Relaxed structures: R-3c IrF3(10-14) on R-3c RhF3(10-14)

1 cell of IrF3(10-14) on 1 of RhF3(10-14), with [1-210] along [1-210]; the film is strained by −0.8% and −1.0% in the plane and +1.0% along its normal. The learned potential PET-MAD placed the film on the substrate, for up to three pairs of terminations. DFT then relaxed up to 6 Å on each side of the interface, with the rest of the substrate held and the rest of the film rigid, and the same atoms of each slab alone.

The interface (96 F, 14 Ir and 18 Rh atoms), relaxed in r2SCAN+rVV10:
128
Lattice="4.8371 0 0 0 7.1814 0 0 0 56" pbc="T T F"
F 3.458 3.339 6.829
F 1.373 6.931 6.83
F 3.995 0.888 7.829
F 0.84 4.48 7.837
Rh 4.827 2.695 7.936
Rh 0.005 6.284 7.936
F 1.623 1.928 8.845
F 3.208 5.518 8.844
F 4.05 3.053 9.699
F 0.783 6.637 9.7
F 3.25 0.527 10.578
Rh 2.425 2.324 10.589
F 1.585 4.117 10.578
Rh 2.41 5.914 10.588
F 0.801 1.615 11.469
F 4.035 5.208 11.469
F 3.21 2.725 12.376
F 1.627 6.316 12.376
F 4.001 0.201 13.238
Rh 0 1.996 13.238
F 0.836 3.792 13.238
Rh 0 5.587 13.238
F 1.627 1.267 14.099
F 3.21 4.858 14.099
F 4.046 2.393 15.009
F 0.791 5.983 15.009
Rh 2.419 1.663 15.871
F 1.583 3.459 15.871
Rh 2.419 5.254 15.871
F 3.254 7.05 15.871
F 0.791 0.934 16.733
F 4.046 4.525 16.733
F 3.21 2.06 17.642
F 1.627 5.651 17.642
Rh 0 1.331 18.504
F 0.836 3.126 18.504
Rh 0 4.922 18.504
F 4.001 6.717 18.504
F 1.627 0.602 19.366
F 3.21 4.192 19.366
F 4.046 1.727 20.276
F 0.791 5.318 20.276
Rh 2.419 0.998 21.137
F 1.583 2.793 21.137
Rh 2.419 4.589 21.137
F 3.254 6.384 21.137
F 0.791 0.269 21.999
F 4.046 3.86 21.999
F 3.21 1.395 22.909
F 1.627 4.985 22.909
Rh 0 0.665 23.77
F 0.836 2.461 23.77
Rh 0 4.256 23.77
F 4.001 6.052 23.77
F 3.21 3.527 24.632
F 1.627 7.118 24.632
F 4.042 1.047 25.542
F 0.796 4.637 25.542
Rh 2.42 0.312 26.407
F 1.587 2.107 26.411
Rh 2.419 3.903 26.408
F 3.253 5.698 26.41
F 4.04 3.171 27.277
F 0.8 6.76 27.277
F 3.215 0.688 28.182
F 1.625 4.278 28.183
F 0.839 1.753 29.062
Rh 0 3.549 29.051
F 4.002 5.344 29.063
Rh 0.003 7.139 29.05
F 3.211 2.803 29.928
F 1.63 6.396 29.929
F 4.047 0.339 30.84
F 0.795 3.929 30.84
F 1.54 1.388 31.729
Ir 2.424 3.183 31.718
F 3.303 4.979 31.73
Ir 2.419 6.774 31.718
F 4.057 2.427 32.608
F 0.787 6.016 32.608
F 1.638 3.565 33.527
F 3.206 7.156 33.528
F 0.89 1.021 34.417
Ir 0.001 2.816 34.414
F 3.954 4.611 34.416
Ir 0.006 6.407 34.415
F 3.203 2.062 35.298
F 1.642 5.65 35.297
F 0.773 3.216 36.225
F 4.068 6.806 36.225
F 1.543 0.683 37.097
Ir 2.423 2.48 37.099
F 3.303 4.274 37.098
Ir 2.421 6.067 37.099
F 4.069 1.737 37.973
F 0.772 5.33 37.971
F 1.649 2.898 38.902
F 3.192 6.489 38.903
F 0.884 0.366 39.776
Ir 0.003 2.159 39.776
F 3.962 3.957 39.774
Ir 0.004 5.753 39.776
F 3.191 1.422 40.648
F 1.651 5.01 40.65
F 0.773 2.581 41.58
F 4.068 6.172 41.58
F 1.543 0.048 42.451
Ir 2.423 1.845 42.454
F 3.303 3.639 42.453
Ir 2.421 5.433 42.453
F 4.069 1.102 43.328
F 0.772 4.696 43.326
F 1.634 2.23 44.262
F 3.211 5.821 44.262
Ir 4.836 1.485 45.158
F 3.958 3.281 45.173
Ir 0.01 5.077 45.158
F 0.888 6.871 45.172
F 1.682 4.353 46.048
F 3.172 0.754 46.053
F 0.83 1.859 46.934
F 4.024 5.45 46.939
Ir 2.436 0.993 47.889
Ir 2.411 4.583 47.886
F 3.333 2.804 47.979
F 1.515 6.394 47.98
F 3.664 0.244 49.13
F 1.165 3.832 49.111

The strained slab of R-3c IrF3(10-14) alone (42 F and 14 Ir atoms), relaxed in r2SCAN+rVV10:
56
Lattice="4.8371 0 0 0 7.1814 0 0 0 32" pbc="T T F"
F 3.708 0.348 6.668
F 1.137 3.94 6.672
F 1.526 1.441 7.878
Ir 2.386 3.256 7.919
F 3.322 5.032 7.878
Ir 2.462 6.846 7.919
F 3.998 2.379 8.87
F 0.85 5.97 8.871
F 1.721 3.44 9.773
F 3.126 7.031 9.775
F 0.886 0.962 10.62
Ir 0.016 2.76 10.621
F 3.962 4.553 10.62
Ir 4.832 6.351 10.621
F 3.222 2.022 11.519
F 1.626 5.61 11.518
F 0.775 3.158 12.447
F 4.07 6.748 12.447
F 1.545 0.625 13.319
Ir 2.425 2.422 13.321
F 3.305 4.216 13.32
Ir 2.423 6.009 13.32
F 4.071 1.679 14.195
F 0.774 5.272 14.193
F 1.651 2.84 15.124
F 3.194 6.431 15.125
F 0.886 0.308 15.998
Ir 0.004 2.101 15.998
F 3.963 3.899 15.996
Ir 0.006 5.695 15.998
F 3.193 1.364 16.87
F 1.653 4.952 16.872
F 0.775 2.523 17.802
F 4.07 6.114 17.802
Ir 2.425 1.787 18.675
F 3.305 3.581 18.675
Ir 2.423 5.375 18.675
F 1.545 7.172 18.673
F 4.071 1.044 19.55
F 0.774 4.638 19.548
F 1.636 2.172 20.484
F 3.213 5.763 20.484
Ir 0.001 1.427 21.38
F 3.96 3.223 21.395
Ir 0.012 5.019 21.38
F 0.89 6.813 21.394
F 3.174 0.696 22.274
F 1.683 4.295 22.27
F 0.832 1.801 23.156
F 4.025 5.392 23.161
Ir 2.438 0.935 24.111
Ir 2.413 4.525 24.108
F 3.335 2.746 24.201
F 1.517 6.336 24.202
F 1.167 3.774 25.333
F 3.666 0.186 25.352

The interface (96 F, 14 Ir and 18 Rh atoms), relaxed in r2SCAN+rVV10:
128
Lattice="4.8371 0 0 0 7.1814 0 0 0 56" pbc="T T F"
F 3.458 3.339 6.661
F 1.373 6.931 6.661
F 3.995 0.888 7.66
F 0.84 4.48 7.668
Rh 4.827 2.695 7.767
Rh 0.005 6.284 7.767
F 1.623 1.928 8.677
F 3.208 5.518 8.675
F 4.05 3.053 9.53
F 0.783 6.637 9.532
F 3.25 0.527 10.409
Rh 2.425 2.324 10.42
F 1.585 4.117 10.409
Rh 2.41 5.914 10.42
F 0.801 1.615 11.301
F 4.035 5.208 11.301
F 3.21 2.725 12.208
F 1.627 6.316 12.208
F 4.001 0.201 13.069
Rh 0 1.996 13.069
F 0.836 3.792 13.069
Rh 0 5.587 13.069
F 1.627 1.267 13.931
F 3.21 4.858 13.931
F 4.046 2.393 14.841
F 0.791 5.983 14.841
Rh 2.419 1.663 15.702
F 1.583 3.459 15.702
Rh 2.419 5.254 15.702
F 3.254 7.05 15.702
F 0.791 0.934 16.564
F 4.046 4.525 16.564
F 3.21 2.06 17.474
F 1.627 5.651 17.474
Rh 0 1.331 18.336
F 0.836 3.126 18.336
Rh 0 4.922 18.336
F 4.001 6.717 18.336
F 1.627 0.602 19.197
F 3.21 4.192 19.197
F 4.046 1.727 20.107
F 0.791 5.318 20.107
Rh 2.419 0.998 20.969
F 1.583 2.793 20.969
Rh 2.419 4.589 20.969
F 3.254 6.384 20.969
F 0.791 0.269 21.83
F 4.046 3.86 21.83
F 3.21 1.395 22.74
F 1.627 4.985 22.74
Rh 0 0.665 23.602
F 0.836 2.461 23.602
Rh 0 4.256 23.602
F 4.001 6.052 23.602
F 3.21 3.527 24.463
F 1.627 7.118 24.463
F 4.042 1.046 25.374
F 0.797 4.636 25.374
Rh 2.42 0.312 26.239
F 1.587 2.107 26.242
Rh 2.419 3.902 26.239
F 3.252 5.698 26.241
F 4.039 3.169 27.108
F 0.8 6.759 27.108
F 3.216 0.686 28.013
F 1.625 4.277 28.014
F 0.838 1.751 28.893
Rh 0 3.546 28.881
F 4.002 5.342 28.894
Rh 0.003 7.137 28.881
F 3.211 2.801 29.759
F 1.63 6.393 29.759
F 4.048 0.336 30.672
F 0.794 3.927 30.671
Ir 2.423 3.181 31.548
Ir 2.419 6.772 31.549
F 1.54 1.386 31.56
F 3.303 4.976 31.561
F 4.056 2.424 32.439
F 0.787 6.014 32.439
F 1.637 3.563 33.358
F 3.206 7.154 33.358
F 0.889 1.018 34.246
Ir 0.001 2.813 34.245
F 3.954 4.609 34.245
Ir 0.005 6.404 34.245
F 3.201 2.059 35.128
F 1.642 5.647 35.127
F 0.773 3.213 36.055
F 4.067 6.803 36.055
F 1.542 0.68 36.927
Ir 2.422 2.477 36.929
F 3.302 4.271 36.928
Ir 2.421 6.064 36.929
F 4.069 1.734 37.803
F 0.772 5.327 37.801
F 1.649 2.895 38.733
F 3.191 6.486 38.733
F 0.884 0.363 39.606
Ir 0.002 2.156 39.606
F 3.961 3.954 39.604
Ir 0.004 5.751 39.606
F 3.19 1.419 40.479
F 1.65 5.008 40.48
F 0.773 2.578 41.41
F 4.067 6.169 41.41
F 1.542 0.046 42.282
Ir 2.422 1.842 42.284
F 3.302 3.636 42.283
Ir 2.421 5.43 42.283
F 4.069 1.099 43.158
F 0.772 4.693 43.156
F 1.632 2.228 44.093
F 3.2 5.851 44.085
Ir 4.825 1.477 44.987
F 3.938 3.278 44.99
Ir 4.828 5.078 44.975
F 0.884 6.865 44.972
F 3.202 0.738 45.894
F 1.569 4.269 45.91
F 4.029 5.573 46.738
F 0.67 1.797 46.859
Ir 2.385 1.212 47.668
F 3.302 3.009 47.745
Ir 2.413 4.789 47.701
F 1.492 6.571 47.723
F 1.013 3.901 48.634
F 3.243 5.373 49.297

The strained slab of R-3c IrF3(10-14) alone (42 F and 14 Ir atoms), relaxed in r2SCAN+rVV10:
56
Lattice="4.8371 0 0 0 7.1814 0 0 0 33.6" pbc="T T F"
F 3.708 0.344 7.301
F 1.137 3.936 7.304
F 1.526 1.437 8.51
F 3.322 5.028 8.511
Ir 2.386 3.252 8.551
Ir 2.462 6.842 8.552
F 3.998 2.375 9.503
F 0.85 5.965 9.504
F 1.721 3.436 10.406
F 3.126 7.027 10.407
F 0.886 0.958 11.253
Ir 0.016 2.756 11.253
F 3.962 4.549 11.252
Ir 4.832 6.347 11.254
F 3.222 2.018 12.152
F 1.626 5.606 12.151
F 0.775 3.154 13.08
F 4.07 6.744 13.079
F 1.545 0.621 13.951
Ir 2.425 2.418 13.953
F 3.305 4.212 13.953
Ir 2.423 6.005 13.953
F 4.071 1.675 14.827
F 0.774 5.268 14.825
F 1.651 2.836 15.757
F 3.194 6.427 15.757
F 0.886 0.304 16.63
Ir 0.004 2.097 16.631
F 3.963 3.895 16.628
Ir 0.006 5.691 16.631
F 3.192 1.36 17.503
F 1.652 4.949 17.505
F 0.775 2.519 18.435
F 4.07 6.11 18.434
Ir 2.425 1.783 19.308
F 3.305 3.577 19.308
Ir 2.423 5.371 19.308
F 1.545 7.168 19.306
F 4.071 1.041 20.182
F 0.774 4.634 20.18
F 1.635 2.169 21.117
F 3.202 5.792 21.109
Ir 4.828 1.418 22.011
F 3.94 3.219 22.015
Ir 4.831 5.019 21.999
F 0.886 6.806 21.997
F 3.205 0.679 22.918
F 1.572 4.21 22.935
F 4.032 5.514 23.762
F 0.672 1.738 23.884
Ir 2.387 1.153 24.692
Ir 2.415 4.73 24.725
F 1.495 6.512 24.747
F 3.305 2.95 24.77
F 1.015 3.842 25.658
F 3.245 5.314 26.322

The interface (96 F, 14 Ir and 18 Rh atoms), relaxed in r2SCAN+rVV10:
128
Lattice="4.8371 0 0 0 7.1814 0 0 0 57.6" pbc="T T F"
F 0.785 2.162 7.182
F 4.013 5.749 7.191
F 3.984 0.779 8.78
Rh 0.007 2.562 8.825
F 0.839 4.372 8.778
Rh 4.819 6.154 8.821
F 1.643 1.957 9.72
F 3.193 5.538 9.724
F 3.989 3.077 10.603
F 0.849 6.67 10.598
F 3.252 0.557 11.507
Rh 2.408 2.35 11.517
F 1.583 4.148 11.503
Rh 2.428 5.941 11.516
F 0.787 1.609 12.382
F 4.048 5.204 12.382
F 3.21 2.725 13.286
F 1.627 6.316 13.286
F 4.001 0.201 14.148
Rh 0 1.996 14.148
F 0.836 3.792 14.148
Rh 0 5.587 14.148
F 1.627 1.267 15.01
F 3.21 4.858 15.01
F 4.046 2.393 15.919
F 0.791 5.983 15.919
Rh 2.419 1.663 16.781
F 1.583 3.459 16.781
Rh 2.419 5.254 16.781
F 3.254 7.05 16.781
F 0.791 0.934 17.643
F 4.046 4.525 17.643
F 3.21 2.06 18.553
F 1.627 5.651 18.553
Rh 0 1.331 19.414
F 0.836 3.126 19.414
Rh 0 4.922 19.414
F 4.001 6.717 19.414
F 1.627 0.602 20.276
F 3.21 4.192 20.276
F 4.046 1.727 21.186
F 0.791 5.318 21.186
Rh 2.419 0.998 22.047
F 1.583 2.793 22.047
Rh 2.419 4.589 22.047
F 3.254 6.384 22.047
F 0.791 0.269 22.909
F 4.046 3.86 22.909
F 3.21 1.395 23.819
F 1.627 4.985 23.819
Rh 0 0.665 24.681
F 0.836 2.461 24.681
Rh 0 4.256 24.681
F 4.001 6.052 24.681
F 3.21 3.527 25.542
F 1.627 7.118 25.542
F 4.042 1.047 26.453
F 0.797 4.637 26.453
Rh 2.42 0.313 27.317
F 1.587 2.108 27.32
Rh 2.419 3.903 27.317
F 3.252 5.698 27.32
F 4.04 3.17 28.187
F 0.799 6.76 28.186
F 3.215 0.688 29.092
F 1.625 4.279 29.093
F 0.838 1.754 29.972
Rh 0 3.549 29.96
F 4.002 5.344 29.972
Rh 0.003 7.14 29.959
F 3.211 2.804 30.838
F 1.63 6.396 30.838
F 4.047 0.34 31.75
F 0.794 3.929 31.75
F 1.539 1.388 32.638
Ir 2.423 3.183 32.627
F 3.302 4.979 32.639
Ir 2.419 6.774 32.627
F 4.056 2.427 33.517
F 0.786 6.017 33.518
F 1.637 3.565 34.437
F 3.206 7.157 34.436
F 0.889 1.022 35.326
Ir 0 2.817 35.324
F 3.954 4.612 35.326
Ir 0.006 6.407 35.324
F 3.201 2.062 36.207
F 1.641 5.651 36.207
F 0.773 3.216 37.134
F 4.067 6.807 37.134
F 1.542 0.684 38.006
Ir 2.422 2.481 38.008
F 3.302 4.275 38.007
Ir 2.421 6.068 38.008
F 4.069 1.738 38.882
F 0.772 5.331 38.88
F 1.649 2.899 39.811
F 3.192 6.49 39.812
F 0.884 0.366 40.685
Ir 0.002 2.16 40.685
F 3.961 3.957 40.683
Ir 0.004 5.754 40.685
F 3.191 1.423 41.557
F 1.65 5.011 41.559
F 0.773 2.582 42.489
F 4.067 6.172 42.489
F 1.542 0.049 43.36
Ir 2.422 1.846 43.363
F 3.302 3.64 43.362
Ir 2.421 5.433 43.362
F 4.069 1.103 44.237
F 0.772 4.696 44.235
F 1.633 2.232 45.172
F 3.2 5.854 45.164
Ir 4.826 1.481 46.066
F 3.938 3.281 46.069
Ir 4.829 5.081 46.053
F 0.884 6.868 46.051
F 3.202 0.741 46.973
F 1.57 4.272 46.989
F 4.029 5.577 47.817
F 0.67 1.8 47.938
Ir 2.385 1.215 48.746
F 3.303 3.013 48.824
Ir 2.413 4.793 48.779
F 1.493 6.574 48.801
F 1.013 3.905 49.713
F 3.243 5.377 50.376
